Relaxed crystal structures

MnCuBe2 (Fm-3m), relaxed in r2SCAN:
{"group": "Fm-3m", "cell": {"a": 5.459}, "sites": [["Mn", "4a", 0, 0, 0], ["Cu", "4b", 0.5, 0.5, 0.5], ["Be", "8c", 0.25, 0.25, 0.25]]}

MnNiBe2 (Fm-3m), relaxed in r2SCAN:
{"group": "Fm-3m", "cell": {"a": 5.348}, "sites": [["Mn", "4a", 0, 0, 0], ["Ni", "4b", 0.5, 0.5, 0.5], ["Be", "8c", 0.25, 0.25, 0.25]]}

MnPdBe2 (Fm-3m), relaxed in r2SCAN:
{"group": "Fm-3m", "cell": {"a": 5.606}, "sites": [["Mn", "4a", 0, 0, 0], ["Pd", "4b", 0.5, 0.5, 0.5], ["Be", "8c", 0.25, 0.25, 0.25]]}

MnAlN2 (I-42d), relaxed in r2SCAN:
{"group": "I-42d", "cell": {"a": 4.469, "c": 8.739}, "sites": [["Al", "4a", 0, 0, 0], ["Mn", "4b", 0, 0, 0.5], ["N", "8d", 0.2355, 0.25, 0.125]]}

MnNiBe2 (F-43m), relaxed in r2SCAN:
{"group": "F-43m", "cell": {"a": 5.389}, "sites": [["Mn", "4a", 0, 0, 0], ["Be", "4b", 0.5, 0.5, 0.5], ["Ni", "4c", 0.25, 0.25, 0.25], ["Be", "4d", 0.75, 0.75, 0.75]]}
